Relaxed structures from a DFT study of a vacancy of Zn next to interstitial H in ZnS (F-43m)

They can include metastable forms and reference structures, such as a clean host or a free molecule. Learned potentials proposed many of the starting structures, and made any amorphous part.

A periodic cell (HS128Zn127, charge -1), relaxed in HSE06:
256
Lattice="-10.8504 10.8504 10.8504 10.8504 -10.8504 10.8504 10.8504 10.8504 -10.8504" pbc="T T T"
S 9.55 9.55 -9.518
S 9.495 6.772 -6.774
S 12.193 9.473 -6.778
S 9.473 12.193 -6.778
Zn 8.134 8.135 -5.44
Zn 13.556 8.13 -5.427
Zn 10.849 10.849 -5.436
Zn 8.13 13.556 -5.427
S 9.495 4.065 -4.066
S 14.919 4.067 -4.069
S 6.78 6.78 -4.068
S 12.205 6.776 -4.065
S 4.065 9.495 -4.066
S 9.492 9.492 -4.072
S 6.776 12.206 -4.065
S 4.067 14.919 -4.069
Zn 8.137 5.424 -2.715
Zn 13.565 5.421 -2.712
Zn 5.424 8.137 -2.715
Zn 10.848 8.138 -2.717
Zn 8.138 10.848 -2.717
Zn 5.421 13.565 -2.712
S 14.923 1.355 -1.356
S 6.78 4.067 -1.358
S 12.207 4.066 -1.354
S 17.622 4.076 -1.355
S 4.067 6.78 -1.358
S 9.493 6.781 -1.356
S 6.781 9.493 -1.356
S 12.204 9.494 -1.357
S 4.066 12.207 -1.354
S 9.494 12.204 -1.357
S 1.355 14.924 -1.356
S 4.076 17.622 -1.356
Zn 19.016 2.653 -0.07
Zn 2.752 2.752 -0.085
Zn 2.653 19.016 -0.07
Zn 10.853 0 0
Zn 8.137 2.713 -0.002
Zn 13.571 2.709 -0.001
Zn 5.428 5.428 -0.003
Zn 10.852 5.425 0.001
Zn 16.274 5.42 -0.003
Zn 2.713 8.138 -0.002
Zn 8.139 8.139 0.001
Zn 13.56 8.138 0.002
Zn 0 10.853 0
Zn 5.425 10.852 0.001
Zn 2.709 13.571 -0.002
Zn 8.138 13.56 0.002
Zn 5.42 16.274 -0.003
H 0.656 0.657 0.661
S 14.923 -1.356 1.355
S 1.441 1.441 1.442
S 6.782 1.354 1.354
S 12.207 1.356 1.357
S 17.638 1.358 1.358
S 4.067 4.067 1.353
S 9.493 4.069 1.357
S 14.917 4.069 1.359
S 1.354 6.782 1.354
S 6.781 6.781 1.357
S 12.204 6.782 1.358
S 4.069 9.493 1.357
S 9.494 9.494 1.358
S 1.356 12.207 1.356
S 6.782 12.204 1.358
S -1.356 14.924 1.355
S 4.069 14.918 1.359
S 1.358 17.638 1.358
Zn 19.016 -0.069 2.654
Zn 8.137 -0.002 2.713
Zn 13.571 -0.002 2.709
Zn 5.43 2.709 2.709
Zn 10.853 2.714 2.714
Zn 16.287 2.7 2.7
Zn 2.709 5.43 2.709
Zn 8.141 5.429 2.718
Zn 13.563 5.423 2.714
Zn -0.002 8.138 2.713
Zn 5.429 8.141 2.718
Zn 10.851 8.14 2.722
Zn 2.714 10.853 2.714
Zn 8.14 10.851 2.722
Zn -0.002 13.571 2.709
Zn 5.423 13.563 2.715
Zn 2.7 16.288 2.7
Zn -0.069 19.016 2.654
Zn 2.753 -0.085 2.754
Zn -0.085 2.754 2.754
S 9.495 -4.066 4.065
S 14.919 -4.069 4.067
S 6.78 -1.358 4.067
S 12.207 -1.354 4.067
S 17.622 -1.355 4.076
S 4.068 1.353 4.068
S 9.493 1.357 4.069
S 14.917 1.359 4.069
S 1.353 4.068 4.068
S 6.779 4.068 4.068
S 12.202 4.071 4.071
S 17.629 4.069 4.069
S -1.358 6.78 4.067
S 4.068 6.779 4.068
S 9.491 6.784 4.073
S -4.066 9.495 4.065
S 1.357 9.493 4.069
S 6.784 9.491 4.073
S -1.354 12.207 4.066
S 4.071 12.202 4.071
S -4.069 14.919 4.067
S 1.359 14.918 4.069
S 4.069 17.629 4.069
Zn 8.137 -2.716 5.424
Zn 13.565 -2.712 5.422
Zn 5.429 -0.003 5.429
Zn 10.852 0.001 5.425
Zn 16.274 -0.003 5.42
Zn 2.709 2.709 5.43
Zn 8.141 2.718 5.429
Zn 13.563 2.715 5.423
Zn -0.004 5.429 5.429
Zn 5.431 5.431 5.431
Zn 10.855 5.438 5.438
Zn 16.273 5.424 5.424
Zn -2.716 8.137 5.424
Zn 2.718 8.141 5.429
Zn 13.559 8.135 5.438
Zn 0 10.852 5.425
Zn 5.438 10.855 5.438
Zn -2.712 13.565 5.421
Zn 2.715 13.563 5.423
Zn 8.135 13.559 5.438
Zn -0.003 16.274 5.42
Zn 5.424 16.273 5.424
Zn 8.154 8.154 5.45
Zn 10.849 10.849 5.453
S 6.78 -4.068 6.78
S 12.205 -4.065 6.776
S 4.067 -1.358 6.78
S 9.493 -1.356 6.781
S 1.354 1.354 6.782
S 6.781 1.357 6.782
S 12.204 1.358 6.782
S -1.358 4.067 6.78
S 4.068 4.068 6.779
S 9.491 4.073 6.784
S -4.068 6.78 6.78
S 1.357 6.782 6.782
S 6.783 6.783 6.783
S 12.2 6.789 6.789
S -1.356 9.493 6.781
S 4.073 9.491 6.784
S 9.498 9.498 6.799
S -4.065 12.205 6.776
S 1.358 12.204 6.782
S 6.789 12.2 6.789
Zn 8.135 -5.441 8.135
Zn 13.556 -5.428 8.131
Zn 5.424 -2.715 8.137
Zn 10.848 -2.717 8.138
Zn 2.713 -0.001 8.138
Zn 8.139 0.001 8.139
Zn 13.56 0.002 8.138
Zn -0.002 2.713 8.138
Zn 5.429 2.718 8.141
Zn 10.851 2.722 8.14
Zn -2.715 5.424 8.137
Zn 2.718 5.429 8.141
Zn 13.559 5.438 8.135
Zn -5.44 8.135 8.135
Zn 0.001 8.139 8.139
Zn -2.717 10.848 8.138
Zn 2.722 10.851 8.14
Zn -5.428 13.556 8.131
Zn 0.002 13.56 8.138
Zn 5.438 13.559 8.135
Zn 8.154 5.45 8.154
Zn 5.45 8.154 8.154
Zn 10.905 8.209 8.209
Zn 8.209 10.905 8.209
S 12.193 -6.778 9.473
S 4.065 -4.066 9.495
S 9.492 -4.072 9.492
S 6.781 -1.356 9.493
S 12.204 -1.357 9.494
S 4.069 1.357 9.493
S 9.494 1.358 9.494
S -4.066 4.065 9.495
S 1.357 4.069 9.493
S 6.784 4.073 9.491
S -1.356 6.781 9.493
S 4.073 6.784 9.491
S 9.498 6.799 9.498
S -9.519 9.55 9.55
S -4.072 9.492 9.492
S 1.358 9.494 9.494
S 6.798 9.498 9.498
S -6.778 12.193 9.473
S -1.357 12.204 9.494
S 9.55 -9.519 9.55
Zn 10.849 -5.436 10.849
Zn 8.138 -2.717 10.848
Zn 10.849 5.452 10.849
Zn -2.717 8.138 10.848
Zn -5.436 10.849 10.849
Zn 5.452 10.849 10.849
Zn 0 0 10.853
Zn 5.425 0.001 10.852
Zn 2.714 2.714 10.853
Zn 8.14 2.722 10.851
Zn 0 5.425 10.852
Zn 5.438 5.438 10.855
Zn 2.722 8.14 10.851
Zn 8.209 8.209 10.904
S 9.473 -6.778 12.193
S 6.776 -4.065 12.205
S 4.066 -1.354 12.207
S 9.494 -1.357 12.204
S 1.356 1.356 12.207
S 6.782 1.358 12.204
S -1.354 4.066 12.207
S 4.071 4.071 12.202
S -4.065 6.776 12.205
S 1.358 6.782 12.204
S 6.789 6.79 12.199
S -6.778 9.473 12.193
S -1.357 9.494 12.204
Zn 8.13 -5.428 13.556
Zn 5.421 -2.712 13.565
Zn 2.709 -0.002 13.571
Zn 8.138 0.002 13.56
Zn -0.002 2.709 13.571
Zn 5.423 2.715 13.563
Zn -2.712 5.421 13.565
Zn 2.714 5.423 13.563
Zn 8.135 5.439 13.559
Zn -5.428 8.131 13.556
Zn 0.002 8.138 13.56
Zn 5.438 8.135 13.559
S 4.067 -4.069 14.919
S 1.355 -1.356 14.924
S -1.356 1.355 14.924
S 4.069 1.359 14.918
S -4.069 4.067 14.919
S 1.359 4.069 14.918
Zn 5.42 -0.003 16.274
Zn 2.7 2.7 16.288
Zn -0.003 5.42 16.274
Zn 5.424 5.424 16.273
S 4.076 -1.356 17.622
S 1.358 1.358 17.638
S -1.356 4.076 17.622
S 4.069 4.069 17.629
Zn 2.654 -0.07 19.016
Zn -0.07 2.653 19.016

A periodic cell (HS128Zn127, charge -1), relaxed in DD-r2SCAN (18.4% exact exchange):
256
Lattice="-10.7864 10.7864 10.7864 10.7864 -10.7864 10.7864 10.7864 10.7864 -10.7864" pbc="T T T"
S 9.498 9.499 -9.467
S 12.12 9.416 -6.738
S 9.416 12.121 -6.738
Zn 8.086 8.087 -5.409
Zn 13.476 8.082 -5.395
Zn 10.784 10.784 -5.404
Zn 8.081 13.476 -5.395
S 9.439 4.041 -4.042
S 14.831 4.042 -4.044
S 6.74 6.741 -4.044
S 12.133 6.735 -4.04
S 4.04 9.439 -4.042
S 9.435 9.436 -4.048
S 6.735 12.134 -4.04
Zn 8.088 5.392 -2.7
Zn 13.485 5.389 -2.696
Zn 5.391 8.088 -2.7
Zn 10.783 8.089 -2.701
Zn 8.089 10.784 -2.701
Zn 5.388 13.485 -2.696
S 6.739 4.043 -1.35
S 4.042 6.74 -1.35
S 14.835 1.347 -1.347
S 12.134 4.042 -1.346
S 17.519 4.05 -1.346
S 9.436 6.74 -1.348
S 14.827 6.744 -1.347
S 6.74 9.437 -1.348
S 12.132 9.438 -1.349
S 4.041 12.135 -1.346
S 9.437 12.132 -1.349
S 1.346 14.835 -1.347
S 4.05 17.52 -1.346
Zn 18.905 2.636 -0.068
Zn 2.732 2.732 -0.083
Zn 2.635 18.906 -0.068
Zn 10.788 0 0
Zn 8.088 2.696 -0.002
Zn 13.491 2.693 -0.001
Zn 5.394 5.395 -0.003
Zn 10.787 5.393 0.001
Zn 16.178 5.388 -0.002
Zn 2.696 8.089 -0.002
Zn 8.09 8.09 0.001
Zn 13.48 8.09 0.002
Zn -0.001 10.789 0
Zn 5.392 10.787 0.001
Zn 2.692 13.491 -0.001
Zn 8.089 13.48 0.002
Zn 5.387 16.179 -0.002
H 0.643 0.643 0.642
S 14.835 -1.347 1.347
S 6.741 1.345 1.345
S 12.134 1.349 1.349
S 4.041 4.041 1.344
S 9.436 4.045 1.349
S 1.345 6.741 1.345
S 6.74 6.74 1.349
S 4.044 9.436 1.349
S 1.348 12.135 1.349
S -1.348 14.835 1.347
S 1.423 1.424 1.424
S 17.533 1.35 1.351
S 14.828 4.045 1.352
S 12.131 6.742 1.351
S 9.437 9.437 1.35
S 6.741 12.132 1.351
S 4.045 14.829 1.352
S 1.35 17.534 1.351
Zn 18.905 -0.068 2.637
Zn -0.068 18.906 2.637
Zn 2.732 -0.084 2.732
Zn 8.088 -0.002 2.697
Zn 13.491 -0.001 2.693
Zn -0.084 2.732 2.732
Zn 5.395 2.692 2.692
Zn 10.788 2.698 2.698
Zn 16.19 2.685 2.685
Zn 2.691 5.396 2.692
Zn 8.092 5.396 2.702
Zn 13.482 5.392 2.7
Zn -0.002 8.089 2.696
Zn 5.395 8.092 2.702
Zn 10.786 8.092 2.707
Zn 2.697 10.789 2.698
Zn 8.091 10.787 2.707
Zn -0.002 13.491 2.693
Zn 5.391 13.483 2.7
Zn 2.684 16.191 2.685
S 9.439 -4.043 4.041
S 14.831 -4.044 4.042
S 6.739 -1.351 4.043
S 12.134 -1.346 4.042
S 4.041 1.344 4.041
S 9.436 1.349 4.045
S 14.828 1.352 4.046
S 1.343 4.041 4.041
S 6.737 4.043 4.043
S 12.129 4.048 4.048
S 17.523 4.046 4.046
S -1.351 6.74 4.043
S 4.042 6.737 4.043
S 9.434 6.743 4.049
S 14.827 6.742 4.046
S -4.043 9.439 4.041
S 1.348 9.436 4.045
S 6.743 9.434 4.049
S -1.346 12.135 4.042
S 4.048 12.129 4.048
S 1.351 14.829 4.046
S 6.742 14.828 4.046
S 4.045 17.524 4.046
S 17.519 -1.346 4.051
S -1.347 17.52 4.051
Zn 8.088 -2.7 5.392
Zn 13.485 -2.696 5.389
Zn 5.394 -0.003 5.395
Zn 10.787 0.001 5.393
Zn 16.178 -0.002 5.388
Zn 2.691 2.692 5.396
Zn 8.092 2.702 5.396
Zn 13.482 2.699 5.392
Zn -0.004 5.395 5.395
Zn 5.397 5.398 5.398
Zn 10.79 5.407 5.407
Zn 16.176 5.393 5.393
Zn -2.701 8.088 5.392
Zn 2.701 8.092 5.396
Zn 8.105 8.106 5.418
Zn 13.477 8.088 5.408
Zn 0 10.787 5.393
Zn 5.407 10.79 5.407
Zn 10.784 10.785 5.421
Zn -2.697 13.485 5.389
Zn 2.699 13.483 5.392
Zn 8.087 13.478 5.408
Zn -0.003 16.179 5.388
Zn 5.392 16.176 5.393
S 9.44 -6.736 6.734
S 6.74 -4.045 6.741
S 12.133 -4.041 6.736
S 4.042 -1.351 6.74
S 9.436 -1.348 6.741
S 1.345 1.345 6.741
S 6.74 1.349 6.741
S 12.131 1.35 6.742
S -1.351 4.043 6.74
S 4.042 4.043 6.738
S 9.434 4.049 6.744
S 14.827 4.046 6.743
S -4.045 6.741 6.741
S 1.348 6.74 6.741
S 6.741 6.742 6.742
S -1.349 9.437 6.741
S 4.048 9.434 6.744
S -4.041 12.134 6.736
S 1.35 12.132 6.742
S 12.125 6.751 6.752
S 9.441 9.442 6.759
S 6.751 12.126 6.752
Zn 8.086 -5.409 8.087
Zn 13.476 -5.396 8.082
Zn 5.391 -2.7 8.089
Zn 10.783 -2.701 8.09
Zn 2.696 -0.002 8.089
Zn 8.09 0.001 8.091
Zn 13.48 0.002 8.09
Zn -0.002 2.696 8.089
Zn 5.395 2.702 8.092
Zn 10.786 2.706 8.092
Zn -2.701 5.392 8.089
Zn 2.701 5.396 8.092
Zn 8.105 5.418 8.106
Zn 13.477 5.408 8.088
Zn -5.41 8.087 8.087
Zn 0 8.09 8.091
Zn 5.417 8.106 8.106
Zn -2.702 10.784 8.09
Zn 2.706 10.786 8.092
Zn -5.396 13.476 8.082
Zn 0.001 13.48 8.09
Zn 5.407 13.478 8.088
Zn 10.838 8.163 8.163
Zn 8.162 10.839 8.163
S 12.12 -6.738 9.417
S 9.435 -4.048 9.436
S 6.74 -1.348 9.437
S 12.132 -1.349 9.438
S 4.044 1.349 9.436
S 9.437 1.35 9.438
S -4.043 4.041 9.44
S 1.348 4.045 9.436
S 6.743 4.049 9.435
S -1.349 6.74 9.437
S 4.048 6.743 9.435
S 9.441 6.758 9.442
S -4.049 9.436 9.436
S 1.349 9.437 9.438
S 6.758 9.442 9.442
S -6.739 12.121 9.417
S -1.35 12.132 9.438
S 9.498 -9.468 9.499
S -9.468 9.499 9.499
Zn 10.784 -5.404 10.785
Zn 8.089 -2.701 10.784
Zn -0.001 0 10.789
Zn 5.392 0.001 10.788
Zn 2.697 2.698 10.789
Zn 8.091 2.706 10.787
Zn 0 5.393 10.788
Zn 5.406 5.407 10.79
Zn 10.784 5.421 10.785
Zn -2.702 8.089 10.784
Zn 2.706 8.092 10.787
Zn 8.162 8.162 10.839
Zn -5.405 10.784 10.785
Zn 5.42 10.785 10.785
S 9.416 -6.738 12.121
S 6.735 -4.041 12.134
S 4.042 -1.346 12.135
S 9.437 -1.349 12.132
S 1.348 1.349 12.135
S 6.741 1.35 12.132
S -1.346 4.042 12.135
S 4.048 4.048 12.13
S -4.041 6.735 12.134
S 1.35 6.742 12.132
S 6.751 6.751 12.126
S -6.739 9.416 12.121
S -1.35 9.438 12.132
Zn 8.081 -5.396 13.477
Zn 5.388 -2.696 13.486
Zn 2.692 -0.001 13.491
Zn 8.089 0.002 13.481
Zn -0.002 2.693 13.491
Zn 5.391 2.699 13.483
Zn -2.697 5.389 13.486
Zn 2.699 5.392 13.483
Zn 8.087 5.408 13.478
Zn -5.396 8.082 13.477
Zn 0.001 8.09 13.481
Zn 5.407 8.088 13.478
S 1.346 -1.347 14.836
S -1.348 1.347 14.836
S 4.045 1.352 14.829
S 1.351 4.045 14.829
S 6.742 4.046 14.828
Zn 5.387 -0.002 16.179
Zn 2.684 2.685 16.191
Zn -0.003 5.388 16.179
Zn 5.392 5.393 16.176
S 4.05 -1.346 17.52
S 1.35 1.35 17.534
S 4.045 4.045 17.524
Zn 2.635 -0.068 18.906
Zn -0.069 2.636 18.906

A periodic cell (HS128Zn127, charge -1), relaxed in r2SCAN:
256
Lattice="-10.7803 10.7803 10.7803 10.7803 -10.7803 10.7803 10.7803 10.7803 -10.7803" pbc="T T T"
S 9.497 9.497 -9.466
S 12.112 9.411 -6.735
S 9.41 12.113 -6.735
Zn 8.082 8.082 -5.406
Zn 13.468 8.078 -5.393
Zn 10.778 10.779 -5.401
Zn 8.077 13.469 -5.393
S 9.433 4.039 -4.04
S 14.823 4.04 -4.042
S 6.736 6.737 -4.042
S 12.126 6.732 -4.039
S 4.038 9.434 -4.04
S 9.43 9.431 -4.046
S 6.731 12.127 -4.039
Zn 8.083 5.389 -2.698
Zn 13.477 5.386 -2.695
Zn 5.388 8.084 -2.698
Zn 10.777 8.085 -2.7
Zn 8.084 10.778 -2.7
Zn 5.385 13.478 -2.695
S 14.827 1.346 -1.346
S 6.735 4.04 -1.349
S 12.127 4.04 -1.345
S 17.51 4.048 -1.345
S 4.04 6.736 -1.349
S 9.431 6.737 -1.347
S 14.819 6.74 -1.346
S 6.736 9.432 -1.347
S 12.125 9.432 -1.348
S 4.039 12.128 -1.345
S 9.432 12.125 -1.348
S 1.345 14.827 -1.346
S 6.739 14.819 -1.346
S 4.047 17.51 -1.345
Zn 18.894 2.635 -0.069
Zn 2.73 2.73 -0.083
Zn 2.634 18.895 -0.069
Zn 10.782 0 0
Zn 8.084 2.695 -0.001
Zn 13.483 2.691 -0.001
Zn 5.391 5.392 -0.003
Zn 10.781 5.39 0.001
Zn 16.169 5.385 -0.002
Zn 2.694 8.085 -0.001
Zn 8.085 8.086 0.001
Zn 13.472 8.085 0.002
Zn -0.001 10.783 0
Zn 5.389 10.781 0.001
Zn 2.691 13.484 -0.001
Zn 8.085 13.473 0.002
Zn 5.384 16.17 -0.002
H 0.638 0.638 0.64
S 14.827 -1.347 1.346
S 6.737 1.345 1.345
S 12.127 1.348 1.348
S 17.524 1.349 1.349
S 4.039 4.039 1.343
S 9.43 4.042 1.348
S 1.344 6.737 1.345
S 6.736 6.737 1.348
S 12.125 6.738 1.35
S 4.042 9.431 1.348
S 9.431 9.432 1.349
S 1.347 12.128 1.348
S 6.738 12.125 1.35
S -1.347 14.827 1.346
S 1.349 17.525 1.349
S 1.424 1.424 1.425
S 14.82 4.043 1.351
S 4.042 14.821 1.351
Zn 18.895 -0.069 2.635
Zn -0.07 18.895 2.635
Zn 2.73 -0.083 2.731
Zn 8.084 -0.002 2.695
Zn 13.483 -0.001 2.691
Zn -0.083 2.731 2.731
Zn 5.392 2.691 2.691
Zn 10.782 2.696 2.697
Zn 16.182 2.683 2.683
Zn 2.69 5.393 2.691
Zn 8.087 5.393 2.701
Zn 13.475 5.388 2.698
Zn -0.002 8.085 2.695
Zn 5.393 8.088 2.701
Zn 10.78 8.087 2.705
Zn 2.696 10.783 2.697
Zn 8.086 10.781 2.705
Zn -0.002 13.484 2.691
Zn 5.388 13.475 2.698
Zn 2.682 16.182 2.683
S 9.433 -4.04 4.039
S 14.823 -4.042 4.04
S 6.735 -1.35 4.041
S 12.127 -1.345 4.04
S 17.51 -1.346 4.048
S 4.039 1.343 4.04
S 9.43 1.348 4.043
S 14.82 1.35 4.043
S 1.342 4.039 4.04
S 6.733 4.041 4.041
S 12.122 4.046 4.046
S 17.514 4.043 4.043
S -1.35 6.736 4.041
S 4.04 6.734 4.041
S 9.429 6.74 4.047
S 14.819 6.738 4.043
S -4.041 9.434 4.039
S 1.347 9.431 4.043
S 6.739 9.429 4.047
S -1.346 12.128 4.04
S 4.045 12.123 4.046
S 1.35 14.821 4.043
S 6.738 14.82 4.043
S -1.346 17.51 4.048
S 4.042 17.514 4.043
Zn 8.083 -2.698 5.389
Zn 13.477 -2.695 5.386
Zn 5.392 -0.003 5.393
Zn 10.781 0.001 5.39
Zn 16.169 -0.003 5.385
Zn 2.69 2.691 5.393
Zn 8.087 2.7 5.394
Zn 13.475 2.697 5.389
Zn -0.004 5.392 5.392
Zn 5.395 5.395 5.396
Zn 10.784 5.404 5.404
Zn 16.167 5.389 5.39
Zn -2.699 8.084 5.389
Zn 2.7 8.088 5.394
Zn 8.101 8.101 5.415
Zn 13.47 8.083 5.404
Zn 0 10.781 5.39
Zn 5.403 10.784 5.404
Zn 10.778 10.779 5.418
Zn -2.695 13.478 5.386
Zn 2.697 13.475 5.389
Zn 8.082 13.47 5.404
Zn -0.003 16.17 5.385
Zn 5.389 16.167 5.39
S 6.736 -4.042 6.737
S 12.126 -4.039 6.732
S 4.04 -1.35 6.736
S 9.431 -1.348 6.737
S 1.344 1.345 6.738
S 6.736 1.348 6.737
S 12.125 1.35 6.739
S -1.35 4.04 6.736
S 4.04 4.041 6.734
S 9.429 4.047 6.74
S 14.819 4.043 6.739
S -4.043 6.737 6.737
S 1.348 6.737 6.737
S 6.738 6.739 6.739
S 12.118 6.748 6.748
S -1.348 9.432 6.737
S 4.046 9.429 6.74
S -4.039 12.127 6.732
S 1.349 12.125 6.739
S 6.747 12.119 6.748
S 9.436 9.437 6.756
Zn 8.082 -5.406 8.083
Zn 13.468 -5.393 8.078
Zn 5.388 -2.698 8.084
Zn 10.777 -2.7 8.085
Zn 2.694 -0.002 8.085
Zn 8.085 0.001 8.086
Zn 13.472 0.002 8.085
Zn -0.002 2.695 8.085
Zn 5.393 2.7 8.088
Zn 10.78 2.705 8.087
Zn -2.699 5.389 8.084
Zn 2.7 5.393 8.088
Zn 8.101 5.415 8.102
Zn 13.47 5.404 8.083
Zn -5.407 8.082 8.083
Zn 0 8.086 8.086
Zn 5.414 8.101 8.102
Zn -2.7 10.778 8.085
Zn 2.704 10.781 8.087
Zn -5.394 13.469 8.078
Zn 0.001 13.473 8.085
Zn 5.403 13.47 8.083
Zn 10.833 8.157 8.158
Zn 8.157 10.833 8.157
S 12.112 -6.735 9.411
S 9.43 -4.046 9.431
S 6.736 -1.348 9.432
S 12.125 -1.348 9.433
S 4.042 1.348 9.431
S 9.431 1.349 9.432
S 1.347 4.042 9.431
S 6.739 4.047 9.43
S -1.348 6.737 9.432
S 4.046 6.74 9.43
S 9.436 6.756 9.437
S -4.047 9.431 9.431
S 1.349 9.432 9.432
S 6.755 9.437 9.437
S -6.736 12.113 9.411
S -1.349 12.125 9.433
S 9.496 -9.466 9.497
S -9.467 9.497 9.497
Zn 10.778 -5.402 10.779
Zn 8.084 -2.7 10.778
Zn -0.001 0 10.783
Zn 5.389 0.001 10.782
Zn 2.696 2.696 10.783
Zn 8.086 2.705 10.781
Zn 0 5.39 10.782
Zn 5.403 5.404 10.785
Zn 10.778 5.418 10.779
Zn -2.7 8.085 10.778
Zn 2.704 8.087 10.781
Zn 8.157 8.157 10.834
Zn -5.402 10.779 10.779
Zn 5.417 10.779 10.779
S 9.41 -6.735 12.113
S 6.731 -4.039 12.127
S 4.039 -1.345 12.128
S 9.432 -1.348 12.126
S 1.347 1.348 12.128
S 6.738 1.35 12.126
S -1.346 4.04 12.128
S 4.045 4.046 12.123
S -4.039 6.732 12.127
S 1.349 6.738 12.126
S 6.748 6.748 12.119
S -6.736 9.411 12.113
S -1.349 9.432 12.126
Zn 8.077 -5.393 13.469
Zn 5.385 -2.695 13.478
Zn 2.69 -0.001 13.484
Zn 8.085 0.002 13.473
Zn -0.002 2.691 13.484
Zn 5.388 2.697 13.476
Zn -2.695 5.386 13.478
Zn 2.697 5.389 13.476
Zn 8.082 5.404 13.471
Zn -5.394 8.078 13.469
Zn 0.001 8.085 13.473
Zn 5.403 8.083 13.471
S 1.345 -1.347 14.828
S -1.347 1.346 14.828
S 4.042 1.35 14.821
S 1.35 4.043 14.821
S 6.738 4.043 14.82
Zn 5.384 -0.003 16.17
Zn 2.682 2.683 16.182
Zn -0.003 5.385 16.17
Zn 5.389 5.389 16.168
S 4.047 -1.346 17.511
S 1.349 1.349 17.525
S -1.346 4.048 17.511
S 4.042 4.043 17.515
Zn 2.634 -0.069 18.895
Zn -0.07 2.635 18.895
